Relaxed structures: Fm-3m Pt(111) on Pm-3m NbIr3(111)

4 cells of Pt(111) on 1 of NbIr3(111), with [01-1] along [10-1]; the film is strained by −1.2% and −1.2% in the plane and +1.8% along its normal. The learned potential PET-MAD placed the film on the substrate, for up to three pairs of terminations. DFT then relaxed up to 6 Å on each side of the interface, with the rest of the substrate held and the rest of the film rigid, and the same atoms of each slab alone.

The interface (Ir18Nb6Pt24), relaxed in r2SCAN+rVV10:
48
Lattice="5.4981 0 0 -2.7491 4.7615 0 0 0 38.4" pbc="T T F"
Ir 0.002 1.622 6.748
Nb 2.752 1.585 6.73
Ir -1.345 3.947 6.75
Ir 1.343 3.946 6.747
Ir 1.377 0.796 8.922
Ir 4.12 0.794 8.92
Nb -0.004 3.176 8.873
Ir 2.748 3.171 8.921
Nb 0 0 11.175
Ir 2.749 0 11.175
Ir -1.375 2.381 11.175
Ir 1.375 2.381 11.175
Ir 0.002 1.584 13.421
Nb 2.75 1.587 13.382
Ir -1.371 3.966 13.416
Ir 1.378 3.968 13.421
Ir 1.37 0.785 15.659
Ir 4.134 0.788 15.66
Nb 0.005 3.171 15.709
Ir 2.754 3.183 15.659
Ir 2.752 0.019 17.857
Ir 1.395 2.369 17.858
Ir 4.109 2.37 17.857
Nb -2.74 4.757 17.89
Pt 1.366 0.793 20.126
Pt 4.126 0.793 20.125
Pt -0.001 3.176 20.127
Pt 2.746 3.183 20.126
Pt 0.009 1.588 22.432
Pt -1.366 3.965 22.438
Pt 1.38 3.962 22.432
Pt 2.76 1.583 22.485
Pt 5.484 0.01 24.741
Pt 2.735 0.007 24.763
Pt 1.358 2.392 24.76
Pt 4.113 2.393 24.763
Pt 1.317 0.829 27.049
Pt 4.066 0.829 27.049
Pt -0.058 3.21 27.049
Pt 2.691 3.21 27.049
Pt -0.057 1.623 29.341
Pt 2.692 1.623 29.341
Pt -1.431 4.003 29.341
Pt 1.318 4.003 29.341
Pt 2.689 0.037 31.672
Pt 5.438 0.037 31.672
Pt 1.315 2.418 31.672
Pt 4.064 2.418 31.672

The strained slab of Fm-3m Pt(111) alone (Pt24), relaxed in r2SCAN+rVV10:
24
Lattice="5.4981 0 0 -2.7491 4.7615 0 0 0 25.6" pbc="T T F"
Pt 1.554 0.709 7.044
Pt 4.303 0.709 7.044
Pt 0.18 3.09 7.044
Pt 2.929 3.09 7.044
Pt 0.138 1.526 9.369
Pt 2.887 1.526 9.369
Pt -1.237 3.907 9.369
Pt 1.512 3.907 9.369
Pt -1.317 2.365 11.662
Pt 1.432 2.365 11.662
Pt -2.691 4.746 11.662
Pt 0.058 4.746 11.662
Pt 1.409 0.792 13.944
Pt 4.158 0.792 13.944
Pt 0.034 3.173 13.944
Pt 2.783 3.173 13.944
Pt 0.035 1.586 16.236
Pt 2.784 1.586 16.236
Pt -1.339 3.966 16.236
Pt 1.41 3.966 16.236
Pt 0.032 0 18.567
Pt 2.781 0 18.567
Pt -1.343 2.381 18.567
Pt 1.406 2.381 18.567
